Relaxed structures: La4Pd2Sn5

In La4Pd2Sn5, one La atom in 12 (15-fold site) was replaced by Ca or Y. All runs used one cell of 33 atoms, in which the atoms and the lattice relaxed.

La4Pd2Sn5 (C2/m), relaxed in PBEsol:
{"group": "C2/m", "cell": {"a": 14.542, "b": 4.634, "c": 11.16, "beta": 129.25}, "sites": [["La", "4i", 0.0632, 0, 0.7236], ["La", "4i", 0.1677, 0.5, 0.2862], ["Pd", "4i", 0.234, 0, 0.1403], ["Sn", "2a", 0, 0, 0], ["Sn", "4i", 0.1219, 0.5, 0.5476], ["Sn", "4i", 0.1431, 0.5, 0.9722]]}

La4Pd2Sn5 (C2/m), relaxed in HSE06:
{"group": "C2/m", "cell": {"a": 14.679, "b": 4.687, "c": 11.266, "beta": 129.21}, "sites": [["La", "4i", 0.0634, 0, 0.7243], ["La", "4i", 0.1689, 0.5, 0.2872], ["Pd", "4i", 0.2325, 0, 0.1374], ["Sn", "2a", 0, 0, 0], ["Sn", "4i", 0.1217, 0.5, 0.5498], ["Sn", "4i", 0.1433, 0.5, 0.9732]]}

Ca substituting for La (15-fold site) in La4Pd2Sn5 (C2/m), 1 in 12, relaxed in r2SCAN:
33
Lattice="7.3482 -7.0164 -0.0351 -7.3482 -7.0164 0.0351 -0.2552 -7.0164 -8.7733" pbc="T T T"
Sn -0.275 -16.372 -8.711
Sn 4.789 -11.699 -8.559
Sn -2.559 -14.028 -8.524
Sn -2.589 -9.355 -8.533
Pd 2.181 -11.721 -7.568
Pd 2.184 -16.372 -7.505
Pd -5.167 -14.006 -7.533
La 4.188 -14.031 -6.371
La 4.192 -9.355 -6.361
La 0.189 -14.028 -6.26
La -3.16 -11.696 -6.336
La 0.198 -9.355 -6.279
La -7.159 -11.699 -6.225
Sn 2.108 -11.7 -4.825
Sn -5.25 -9.355 -4.752
Sn 2.108 -7.011 -4.825
Sn -2.348 -14.024 -3.953
Sn 5.001 -11.703 -3.989
Sn -2.365 -9.355 -3.956
La -0.439 -11.683 -2.503
Ca 3.013 -9.355 -2.524
La 6.898 -9.355 -2.532
La -0.439 -7.028 -2.503
La -4.463 -11.702 -2.384
La -4.463 -7.009 -2.384
Pd 4.886 -7.026 -1.253
Pd -2.405 -9.355 -1.229
Pd -2.463 -4.668 -1.218
Sn 2.284 -11.631 -0.281
Sn 2.284 -7.079 -0.281
Sn -5.014 -9.355 -0.211
Sn 7.334 -7.005 -0.038
Sn -0.014 -4.689 -0.003

Ca substituting for La (15-fold site) in La4Pd2Sn5 (C2/m), 1 in 12, relaxed in PBEsol:
33
Lattice="7.2563 -6.9255 -0.0398 -7.2563 -6.9255 0.0398 -0.246 -6.9255 -8.664" pbc="T T T"
Sn -0.261 -16.159 -8.616
Sn 4.738 -11.546 -8.452
Sn -2.518 -13.847 -8.412
Sn -2.544 -9.234 -8.419
Pd 2.164 -11.567 -7.464
Pd 2.165 -16.159 -7.405
Pd -5.092 -13.827 -7.424
La 4.152 -13.849 -6.286
La 4.152 -9.234 -6.28
La 0.181 -13.846 -6.181
La -3.104 -11.545 -6.246
La 0.186 -9.234 -6.19
La -7.076 -11.547 -6.141
Sn 2.075 -11.551 -4.758
Sn 2.075 -6.917 -4.758
Sn -5.192 -9.234 -4.682
Sn 4.949 -11.552 -3.951
Sn -2.307 -13.841 -3.911
Sn -2.325 -9.234 -3.912
La -0.426 -11.534 -2.478
Ca 2.958 -9.234 -2.497
La 6.826 -9.234 -2.512
La -0.426 -6.934 -2.478
La -4.414 -11.549 -2.36
La -4.414 -6.919 -2.36
Pd 4.829 -6.932 -1.252
Pd -2.389 -9.234 -1.218
Pd -2.427 -4.611 -1.212
Sn 2.258 -11.487 -0.28
Sn 2.258 -6.981 -0.28
Sn -4.967 -9.234 -0.208
Sn 7.246 -6.919 -0.041
Sn -0.01 -4.624 -0.001

Ca substituting for La (15-fold site) in La4Pd2Sn5 (C2/m), 1 in 12, relaxed in HSE06:
33
Lattice="7.3219 -6.9971 -0.0401 -7.3219 -6.9971 0.0401 -0.2483 -6.9971 -8.7659" pbc="T T T"
Sn -0.266 -16.327 -8.696
Sn 4.777 -11.666 -8.561
Sn -2.545 -13.99 -8.521
Sn -2.553 -9.33 -8.524
Pd 2.174 -11.682 -7.572
Pd 2.193 -16.327 -7.514
Pd -5.147 -13.974 -7.532
La 4.189 -13.992 -6.366
La 4.194 -9.33 -6.355
La -3.132 -11.665 -6.326
La 0.203 -9.33 -6.26
La 0.188 -13.993 -6.242
La -7.134 -11.663 -6.202
Sn 2.114 -11.674 -4.835
Sn -5.218 -9.33 -4.756
Sn 2.114 -6.985 -4.835
Sn 4.979 -11.676 -3.982
Sn -2.343 -13.98 -3.942
Sn -2.363 -9.33 -3.942
La 6.877 -9.33 -2.552
La -0.434 -11.653 -2.511
Ca 2.989 -9.33 -2.525
La -0.434 -7.006 -2.511
La -4.46 -11.666 -2.383
La -4.46 -6.993 -2.383
Pd -2.387 -9.33 -1.219
Pd 4.863 -7.006 -1.247
Pd -2.459 -4.656 -1.207
Sn 2.269 -11.607 -0.27
Sn 2.269 -7.052 -0.27
Sn -4.994 -9.33 -0.205
Sn 7.304 -6.988 -0.044
Sn -0.018 -4.674 -0.003

Y substituting for La (15-fold site) in La4Pd2Sn5 (C2/m), 1 in 12, relaxed in r2SCAN:
33
Lattice="7.3716 -7.0076 -0.0324 -7.3716 -7.0076 0.0324 -0.259 -7.0076 -8.7215" pbc="T T T"
Sn -2.561 -14.006 -8.477
Sn 4.81 -11.688 -8.51
Sn -2.599 -9.343 -8.473
Pd 2.187 -16.351 -7.5
Pd -5.182 -13.985 -7.485
Pd 2.19 -11.709 -7.518
La 4.195 -14.004 -6.33
La -3.176 -11.69 -6.297
La 4.207 -9.343 -6.335
La 0.19 -14 -6.228
La -7.182 -11.694 -6.195
La 0.182 -9.343 -6.24
Sn 2.106 -11.645 -4.769
Sn 2.106 -7.042 -4.769
Sn -5.273 -9.343 -4.749
Sn 4.995 -11.653 -3.95
Sn -2.377 -14.042 -3.918
Sn -2.376 -9.343 -3.932
La -0.44 -11.665 -2.502
La 6.931 -9.343 -2.515
La -0.44 -7.022 -2.502
La -4.47 -11.683 -2.374
Y 3.022 -9.343 -2.427
La -4.47 -7.004 -2.374
Pd -2.434 -9.343 -1.204
Pd 4.897 -7.032 -1.236
Pd -2.475 -4.648 -1.204
Sn 2.296 -11.625 -0.281
Sn 2.296 -7.062 -0.281
Sn -5.047 -9.343 -0.207
Sn -0.004 -14.002 -0.017
Sn 0.014 -9.343 -0.007
Sn -0.004 -4.685 -0.017

Y substituting for La (15-fold site) in La4Pd2Sn5 (C2/m), 1 in 12, relaxed in PBEsol:
33
Lattice="7.2776 -6.915 -0.0384 -7.2776 -6.915 0.0384 -0.2482 -6.915 -8.6153" pbc="T T T"
Sn -2.522 -13.823 -8.368
Sn 4.756 -11.532 -8.406
Sn -2.55 -9.22 -8.363
Pd 2.168 -16.135 -7.403
Pd -5.107 -13.806 -7.377
Pd 2.17 -11.549 -7.416
La 4.17 -9.22 -6.253
La 4.158 -13.819 -6.247
La -3.12 -11.536 -6.209
La 0.17 -9.22 -6.154
La 0.183 -13.814 -6.147
La -7.095 -11.541 -6.109
Sn 2.077 -11.489 -4.705
Sn -5.211 -9.22 -4.68
Sn 2.077 -6.951 -4.705
Sn -2.333 -13.856 -3.878
Sn 4.945 -11.499 -3.916
Sn -2.336 -9.22 -3.889
La -0.425 -11.513 -2.478
La 6.855 -9.22 -2.497
La -0.425 -6.927 -2.478
La -4.421 -11.529 -2.352
Y 2.963 -9.22 -2.407
La -4.421 -6.911 -2.352
Pd -2.412 -9.22 -1.197
Pd 4.84 -6.935 -1.236
Pd -2.437 -4.59 -1.198
Sn 2.269 -11.48 -0.282
Sn 2.269 -6.96 -0.282
Sn -4.991 -9.22 -0.204
Sn -0.001 -13.822 -0.015
Sn 0.012 -9.22 -0.012
Sn -0.001 -4.618 -0.015

Y substituting for La (15-fold site) in La4Pd2Sn5 (C2/m), 1 in 12, relaxed in HSE06:
33
Lattice="7.3419 -6.9917 -0.0361 -7.3419 -6.9917 0.0361 -0.2536 -6.9917 -8.708" pbc="T T T"
Sn -2.544 -13.976 -8.468
Sn 4.798 -11.66 -8.504
Sn -2.57 -9.322 -8.464
Pd 2.19 -16.314 -7.504
Pd -5.159 -13.958 -7.483
Pd 2.183 -11.679 -7.519
La 4.195 -13.973 -6.319
La -3.147 -11.663 -6.283
La 4.206 -9.322 -6.324
La 0.188 -13.971 -6.205
La -7.154 -11.665 -6.169
La 0.186 -9.322 -6.216
Sn 2.11 -11.622 -4.775
Sn -5.24 -9.322 -4.751
Sn 2.11 -7.023 -4.775
Sn -2.374 -14.007 -3.901
Sn 4.968 -11.629 -3.937
Sn -2.374 -9.322 -3.914
La -0.435 -11.639 -2.51
La 6.905 -9.322 -2.53
La -0.435 -7.005 -2.51
La -4.464 -11.654 -2.372
Y 2.994 -9.322 -2.425
La -4.464 -6.99 -2.372
Pd -2.42 -9.322 -1.19
Pd 4.873 -7.013 -1.226
Pd -2.469 -4.64 -1.19
Sn 2.28 -11.605 -0.273
Sn 2.279 -7.04 -0.273
Sn -5.026 -9.322 -0.2
Sn -0.005 -13.972 -0.018
Sn 0.015 -9.322 -0.004
Sn -0.005 -4.672 -0.018
